Relaxed structures from a DFT study of an N vacancy near the interface of Si3N4 on the polar faces of GaN

They can include metastable forms and reference structures, such as a clean host or a free molecule. Learned potentials proposed many of the starting structures, and made any amorphous part.

A periodic cell (Ga150H42N291Si100, net moment 1 μB), relaxed in HSE06:
583
Lattice="11.0371 11.4701 0 -11.9201 11.4701 0 -0.2932 -0.2245 23.9293" pbc="T T T"
H -4.239 10.3 0.025
H 7.259 10.3 0.015
N -1.757 12.704 0.445
N 9.721 12.699 0.442
N 0.031 6.629 0.538
N -0.411 18.101 0.535
N -2.293 4.404 0.683
N -2.735 15.878 0.679
N 0.764 3.565 0.833
N 2.166 8.858 0.837
N -0.941 9.636 0.791
N -7.174 11.088 0.778
N 4.31 11.084 0.766
N -4.924 13.435 0.819
N 6.555 13.435 0.817
N -8.079 14.184 0.837
N 3.4 14.183 0.835
N 0.323 15.039 0.83
N -5.785 16.451 0.759
N 5.692 16.451 0.763
N 1.724 20.328 0.843
N -1.38 21.106 0.794
N 3.057 5.776 0.885
N -3.173 7.357 0.93
N -6.214 8.079 0.905
N 5.268 8.077 0.899
N -10.234 11.901 0.864
N 1.245 11.903 0.859
N 2.614 17.247 0.886
N -3.612 18.829 0.926
N -4.061 10.402 1.012
N 7.422 10.401 1.005
Ga -2.248 10.973 1.32
Ga 9.233 10.972 1.323
Ga -3.179 13.972 1.254
Ga 8.3 13.968 1.253
Ga 0.403 1.68 1.364
Ga -0.525 4.874 1.414
Ga 4.755 6.26 1.417
Ga 1.781 7.029 1.367
Ga -1.344 7.84 1.352
Ga 0.84 10.183 1.394
Ga 6.092 11.738 1.447
Ga 2.938 12.369 1.448
Ga -0.036 13.154 1.361
Ga -6.227 14.645 1.409
Ga 5.251 14.642 1.409
Ga -0.967 16.346 1.413
Ga 4.311 17.731 1.421
Ga 1.338 18.5 1.371
Ga -1.784 19.31 1.354
Ga 0.399 21.652 1.404
Ga 2.583 4.082 1.467
Ga -3.631 5.561 1.458
Ga -7.563 9.339 1.501
Ga 3.918 9.338 1.491
Ga -5.39 11.741 1.453
Ga -8.544 12.372 1.457
Ga 2.142 15.552 1.467
Ga -4.072 17.033 1.457
Ga -4.479 8.614 1.566
Ga 7.002 8.615 1.562
N 0.352 1.74 3.343
N -0.513 4.831 3.337
N -1.374 7.846 3.314
N -2.261 10.939 3.3
N 9.219 10.936 3.303
N -0.088 13.215 3.339
N -3.123 13.978 3.273
N 8.357 13.973 3.273
N -0.954 16.305 3.336
N -1.815 19.316 3.317
N 2.567 3.999 3.409
N -3.604 5.548 3.379
N 4.815 6.316 3.387
N 1.689 7.089 3.353
N -7.574 9.364 3.421
N 3.908 9.364 3.41
N 0.812 10.123 3.366
N -5.39 11.665 3.406
N 6.092 11.663 3.401
N -8.447 12.417 3.409
N 3.034 12.417 3.401
N -6.269 14.731 3.37
N 5.211 14.731 3.37
N 2.126 15.471 3.411
N -4.045 17.02 3.379
N 4.371 17.787 3.392
N 1.246 18.561 3.358
N 0.37 21.591 3.375
N -4.478 8.612 3.469
N 7.003 8.613 3.466
Ga 0.8 3.507 4
Ga -2.269 4.266 3.983
Ga 3.022 5.805 3.979
Ga -0.054 6.6 4.017
Ga -3.129 7.333 4.019
Ga 2.12 8.861 4.021
Ga -0.951 9.647 3.978
Ga -4.025 10.428 4.011
Ga 7.456 10.426 4.014
Ga -10.241 11.919 3.995
Ga 1.24 11.923 3.983
Ga -1.83 12.709 3.993
Ga 9.648 12.704 4
Ga -4.909 13.467 3.958
Ga 6.57 13.465 3.956
Ga -8.021 14.203 4.031
Ga 3.458 14.203 4.027
Ga 0.357 14.983 4.002
Ga -2.708 15.74 3.986
Ga -5.817 16.499 4.022
Ga 5.659 16.499 4.022
Ga 2.578 17.278 3.987
Ga -0.496 18.071 4.024
Ga -3.569 18.804 4.022
Ga 1.676 20.33 4.036
Ga -1.392 21.115 3.987
Ga -6.252 8.083 4.063
Ga 5.228 8.083 4.058
Ga -7.137 11.157 4.063
Ga 4.343 11.157 4.055
N -2.267 4.271 5.935
N 3.017 5.802 5.945
N -0.955 9.646 5.938
N -4.915 13.456 5.931
N 6.563 13.455 5.93
N -2.705 15.747 5.94
N -1.397 21.113 5.947
N -1.39 1.215 5.966
N 0.804 3.506 5.957
N -0.07 6.579 5.964
N -3.139 7.342 5.96
N -6.256 8.095 5.997
N 5.223 8.093 5.992
N 2.125 8.873 5.969
N -4.027 10.413 5.963
N 7.454 10.412 5.967
N -7.139 11.157 6.006
N 4.34 11.158 5.997
N -10.238 11.92 5.972
N 1.242 11.928 5.958
N -1.83 12.693 5.957
N -8.022 14.209 5.982
N 3.457 14.212 5.977
N 0.361 14.985 5.96
N -5.807 16.5 5.963
N 5.67 16.502 5.963
N 2.572 17.278 5.955
N -0.513 18.054 5.97
N -3.579 18.813 5.963
N 1.68 20.342 5.988
Ga 0.375 1.727 6.63
Ga -2.719 2.488 6.588
Ga 2.572 4.021 6.6
Ga -0.503 4.785 6.593
Ga -3.598 5.55 6.566
Ga 4.779 6.296 6.597
Ga 1.708 7.082 6.592
Ga -1.379 7.876 6.602
Ga -4.478 8.623 6.58
Ga 7 8.622 6.583
Ga -7.589 9.369 6.62
Ga 3.89 9.37 6.609
Ga -10.682 10.145 6.643
Ga 0.805 10.151 6.617
Ga -2.266 10.912 6.612
Ga 9.216 10.903 6.63
Ga -5.363 11.678 6.601
Ga 6.115 11.677 6.599
Ga -8.48 12.431 6.627
Ga 3.001 12.434 6.619
Ga -0.065 13.203 6.623
Ga -3.16 13.964 6.586
Ga -6.25 14.711 6.593
Ga 5.229 14.712 6.591
Ga 2.132 15.493 6.6
Ga -0.943 16.266 6.609
Ga -4.039 17.023 6.57
Ga 4.338 17.769 6.601
Ga 1.258 18.552 6.616
Ga -1.821 19.345 6.618
N -2.723 2.491 8.541
N -0.492 4.787 8.545
N -3.603 5.562 8.503
N -6.696 6.288 8.548
N 4.78 6.282 8.543
N 1.711 7.085 8.534
N -4.485 8.626 8.524
N 6.988 8.625 8.526
N 3.882 9.356 8.547
N -3.166 13.968 8.539
N -6.259 14.703 8.545
N 5.222 14.707 8.542
N -4.046 17.034 8.506
N 0.383 1.722 8.603
N 2.571 4.014 8.559
N -1.374 7.902 8.552
N -7.593 9.354 8.56
N -10.685 10.136 8.623
N 0.809 10.149 8.588
N -2.269 10.911 8.573
N 9.217 10.893 8.598
N -5.376 11.664 8.564
N 6.1 11.664 8.561
N -8.483 12.429 8.583
N 2.999 12.435 8.575
N -0.058 13.202 8.596
N 2.133 15.487 8.557
N -0.93 16.277 8.566
N 1.254 18.555 8.564
N -1.822 19.373 8.565
Ga -2.278 4.296 9.13
Ga -0.059 6.597 9.139
Ga -3.148 7.351 9.123
Ga -6.248 8.08 9.144
Ga 5.221 8.077 9.131
Ga -2.718 15.771 9.13
Ga -3.589 18.826 9.14
Ga -1.398 1.218 9.203
Ga 0.827 3.509 9.242
Ga -5.356 5.016 9.159
Ga 3.006 5.796 9.198
Ga -9.35 8.857 9.235
Ga 2.124 8.857 9.217
Ga -4.039 10.397 9.19
Ga 7.435 10.396 9.193
Ga -7.163 11.139 9.181
Ga 4.312 11.138 9.174
Ga -1.838 12.701 9.195
Ga -4.93 13.449 9.19
Ga 6.546 13.448 9.187
Ga -8.03 14.216 9.216
Ga 3.452 14.219 9.213
Ga 0.389 14.989 9.242
Ga -5.798 16.485 9.156
Ga 2.566 17.268 9.2
Ga -0.522 18.092 9.207
Ga -0.938 9.678 9.282
Ga -10.223 11.904 9.292
Ga 1.259 11.913 9.278
Ga -1.392 21.116 9.35
N -3.136 7.372 11.037
N -3.596 18.848 11.044
N -1.423 1.233 11.143
N -2.284 4.335 11.055
N -5.34 4.983 11.111
N 2.996 5.796 11.145
N -0.066 6.628 11.059
N -6.231 8.044 11.081
N 5.215 8.037 11.063
N -7.198 11.091 11.118
N 4.268 11.086 11.111
N -1.862 12.719 11.137
N -2.72 15.81 11.053
N -5.785 16.445 11.11
N 2.565 17.268 11.141
N -0.546 18.146 11.145
N 0.822 3.521 11.238
N -9.329 8.831 11.192
N 2.128 8.829 11.175
N -4.051 10.393 11.161
N 7.415 10.397 11.16
N -4.927 13.431 11.159
N 6.546 13.431 11.154
N -8.031 14.22 11.172
N 3.452 14.223 11.168
N 0.388 15.002 11.236
N -0.934 9.74 11.316
N -10.211 11.885 11.273
N 1.267 11.896 11.259
N -1.388 21.178 11.428
Ga -2.711 2.559 11.698
Ga -0.522 4.861 11.653
Ga -3.609 5.619 11.719
Ga -6.683 6.25 11.71
Ga 4.79 6.243 11.702
Ga -1.39 7.892 11.732
Ga -4.478 8.583 11.706
Ga 6.965 8.586 11.681
Ga 3.913 9.273 11.741
Ga -5.443 11.627 11.72
Ga 6.022 11.628 11.712
Ga -3.149 14.042 11.704
Ga -0.958 16.343 11.651
Ga -4.051 17.094 11.691
Ga 1.668 7.047 11.816
Ga -7.542 9.28 11.752
Ga -0.091 13.186 11.844
Ga -6.261 14.68 11.771
Ga 5.22 14.685 11.771
Ga 1.239 18.52 11.818
Ga 0.345 1.704 11.851
Ga 2.597 4.046 11.921
Ga -2.354 11.005 11.86
Ga 9.11 10.996 11.889
Ga -8.436 12.426 11.863
Ga 3.04 12.43 11.858
Ga 2.166 15.521 11.921
Ga -10.553 10.091 12.025
Ga 0.917 10.104 12.005
Ga -1.918 19.376 12.052
H 0.203 1.52 13.396
H -8.177 12.573 13.447
H 3.287 12.585 13.443
H -0.233 12.994 13.389
N -2.538 2.947 13.549
N 5.653 11.499 13.546
N -0.682 5.187 13.589
N -3.391 5.769 13.636
N -6.458 6.098 13.607
N 5.008 6.074 13.6
N -1.481 7.807 13.629
N -4.482 8.274 13.597
N 6.868 8.31 13.569
N -5.806 11.481 13.556
N -2.984 14.456 13.556
N -1.089 16.661 13.588
N -3.769 17.311 13.6
N 1.392 7.121 13.74
N 4.016 8.661 13.742
N 2.941 4.261 13.8
N -7.382 8.693 13.751
N 2.521 15.731 13.798
N 1.12 18.52 13.759
N -2.89 11.489 13.935
N 8.574 11.471 13.942
N -6.348 14.59 13.871
N 5.137 14.601 13.869
H -0.016 4.525 14.009
N -9.912 9.767 13.97
N 1.543 9.809 13.96
H -0.442 15.978 14.018
Si -3.558 18.999 13.997
Si -2.324 4.565 14.081
H -7.158 9.627 14.125
H 4.237 9.592 14.123
H -5.378 14.843 14.087
H 6.109 14.847 14.084
Si -2.744 16.082 14.08
Si -3.071 7.409 14.153
Si -5.966 7.603 14.198
Si 5.442 7.592 14.194
Si -0.519 18.277 14.239
Si -0.223 6.824 14.265
Si -7.377 16.096 14.358
Si 4.119 16.113 14.358
H 0.453 2.651 14.461
Si 2.361 8.333 14.484
H -2.149 10.998 14.484
H 9.308 10.978 14.494
H 0.027 14.118 14.466
Si 2.005 19.797 14.49
Si -4.508 11.191 14.626
Si 6.945 11.191 14.612
Si -6.311 12.805 14.587
Si 5.157 12.816 14.585
Si -3.081 13.208 14.711
Si 8.393 13.188 14.717
N 0.557 3.385 15.164
N 0.126 14.868 15.153
Si 2.176 3.9 15.275
Si -10.558 10.58 15.257
Si 0.891 10.599 15.256
N 6.813 12.85 15.287
N -4.656 12.855 15.288
Si 1.75 15.375 15.269
N -10.378 12.26 15.498
N 1.081 12.275 15.514
N -2.271 4.312 15.747
N -0.809 10.653 15.684
N -2.697 15.821 15.741
N -3.38 19.418 15.73
N -1.225 22.104 15.665
N -8.547 14.206 15.849
N 2.935 14.205 15.849
N -1.371 1.826 15.902
N -5.768 7.646 15.91
N 5.707 7.639 15.9
N -3.001 7.855 15.859
N -4.875 10.179 15.929
N 6.581 10.179 15.909
N -7.252 11.931 15.907
N 4.216 11.933 15.904
N -1.814 13.318 15.905
N -0.39 6.777 16.015
N -0.797 18.259 15.986
N -7.219 16.295 16.087
N 4.269 16.295 16.09
Si -0.862 3.45 16.175
N -8.648 8.039 16.184
N 2.81 8.038 16.17
Si -1.296 14.938 16.163
Si -0.084 0.797 16.262
Si -0.541 12.279 16.286
Si -8.887 12.643 16.281
Si 2.582 12.645 16.283
H -2.433 5.098 16.36
N 1.949 5.246 16.404
Si -4.428 8.591 16.439
Si 7.063 8.597 16.383
H -2.834 16.606 16.364
N 1.521 16.719 16.401
Si -2.094 19.068 16.836
Si -1.667 7.577 16.901
Si -7.078 7.927 16.913
Si 4.389 7.926 16.899
N -10.169 10.027 16.899
N 1.29 10.024 16.892
Si -6.192 10.867 16.922
Si 5.273 10.863 16.911
Si -7.384 14.807 16.985
Si 4.097 14.805 16.985
H -5.503 13.52 17.065
H 5.973 13.513 17.059
Si 0.067 17.217 17.149
Si 3.445 5.389 17.201
Si 0.493 5.743 17.155
Si 3.015 16.862 17.204
Si -0.361 10.199 17.301
Si -0.786 21.669 17.292
N -7.213 9.577 17.532
N 4.251 9.573 17.52
N -0.409 4.207 17.614
Si -8.947 9.161 17.602
Si 2.515 9.158 17.592
N -0.842 15.685 17.606
N -6.23 13.82 17.718
N 5.252 13.818 17.716
H -4.661 6.048 17.845
H -5.109 17.514 17.814
N -1.17 8.911 17.938
N -9.326 12.824 17.924
N 2.151 12.827 17.928
N -1.605 20.38 17.911
N -0.132 0.314 17.988
N -0.582 11.786 18.006
N -2.521 17.916 18.031
N -2.072 6.428 18.093
N 4.068 6.693 18.095
N 7.115 8.761 18.11
N 3.639 18.163 18.106
N 3.503 4.001 18.204
N -4.386 8.769 18.154
N -5.065 11.592 18.177
N 6.41 11.585 18.161
N 3.064 15.471 18.204
H -9.868 12.082 18.338
H 1.605 12.088 18.341
N 0.607 6.741 18.586
N 0.171 18.22 18.573
H -3.181 13.614 18.695
H 8.305 13.61 18.675
Si -3.543 5.989 18.8
Si 7.383 10.355 18.849
Si -3.983 17.464 18.761
Si -4.104 10.361 18.881
Si -9.236 14.194 18.94
Si 2.237 14.2 18.941
Si -1.85 15.359 19.043
N -1.82 2.205 19.114
Si -1.411 3.887 19.051
Si 5.472 12.742 19.145
N -2.263 13.68 19.122
Si -6.013 12.749 19.153
N -3.117 4.424 19.342
N -9.356 8.841 19.332
N 2.114 8.842 19.327
N -3.555 15.905 19.318
Si -1.355 17.987 19.334
Si -1.101 0.682 19.408
Si -0.905 6.509 19.378
Si -1.549 12.154 19.424
N -2.494 10.671 19.5
N 8.99 10.669 19.476
Si -1.364 9.294 19.638
Si -1.804 20.762 19.612
Si -4.969 8.123 19.718
Si 6.513 8.122 19.683
Si 4.284 6.274 19.815
Si 3.842 17.744 19.826
Si 1.609 7.262 19.933
N 4.545 11.403 19.943
Si 1.163 18.734 19.934
N 1.316 3.028 19.969
N -6.93 11.4 19.955
N 0.86 14.501 19.964
N -0.539 4.973 20.076
N -8.085 13.754 20.113
N 3.374 13.763 20.125
N -0.988 16.459 20.058
N -3.974 6.857 20.249
N 4.909 7.924 20.248
N -6.487 16.372 20.172
N 4.99 16.37 20.18
N -4.413 18.326 20.215
N 2.572 5.86 20.267
N -1.577 7.771 20.319
N -6.575 7.923 20.271
N 6.651 9.748 20.286
N -4.831 9.751 20.318
N 2.124 17.331 20.265
N -2.021 19.237 20.288
Si -4.364 4.042 20.438
N 5.961 13.946 20.359
N -5.507 13.956 20.357
Si -4.802 15.529 20.424
N -9.771 11.787 20.502
N 1.705 11.787 20.501
Si 1.135 4.655 20.612
N -0.018 9.887 20.584
Si -9.751 10.06 20.569
Si 1.727 10.06 20.568
Si 0.683 16.13 20.604
N -0.461 21.357 20.563
Si -6.687 9.738 20.801
Si 4.794 9.737 20.782
Si -8.137 12.195 20.801
Si 3.339 12.198 20.795
Si -7.011 14.83 20.755
Si 4.46 14.829 20.757
N -0.479 0.931 21.13
Si 1.14 1.597 21.051
H -0.374 10.699 21.101
N -0.922 12.403 21.139
Si 0.697 13.07 21.051
H -0.823 22.167 21.08
Si -3.223 18.835 21.445
Si -2.781 7.368 21.47
N 0.701 7.356 21.546
H 0.156 8.216 21.496
N 0.255 18.835 21.544
H -0.294 19.691 21.489
N -8.331 9.886 21.665
N 3.153 9.885 21.654
Si -4.209 10.088 21.917
Si 7.272 10.084 21.891
N 7.94 11.74 22.139
N -4.111 4.296 22.175
N -3.543 11.745 22.154
N -4.551 15.779 22.165
N 0.779 4.825 22.321
N -3.274 8.737 22.323
N 8.206 8.733 22.298
N 0.329 16.299 22.312
N -2.372 17.495 22.349
N -1.929 6.02 22.359
N -5.941 10.145 22.401
N 5.544 10.144 22.379
N -7.395 15.098 22.411
N 4.083 15.096 22.415
Si -1.664 1.251 22.5
N 1.681 2.297 22.537
N -1.352 3.026 22.523
H -4.345 12.287 22.488
H 7.135 12.281 22.469
N -7.84 12.405 22.475
N 3.64 12.402 22.47
Si -2.107 12.725 22.507
N 1.24 13.772 22.535
N -1.795 14.5 22.522
H -5.984 6.112 22.564
H 5.489 6.114 22.56
Si -0.164 6.229 22.642
Si -0.609 17.705 22.637
Si -2.505 4.39 22.837
Si -2.947 15.866 22.833
Si 4.066 10.822 22.944
Si -6.129 16.188 22.937
Si 5.349 16.185 22.941
Si 0.384 3.347 23.041
Si -7.42 10.824 22.957
Si -8.487 13.872 23.045
Si 2.991 13.87 23.043
Si -0.058 14.822 23.038
H 1.927 8.634 23.746
H -1.305 9.395 23.702
H -1.737 20.867 23.705
H -6.469 7.909 23.817
H 5.016 7.904 23.811
H -3.952 18.759 23.845
H 1.485 20.107 23.753
H -3.517 7.292 23.85
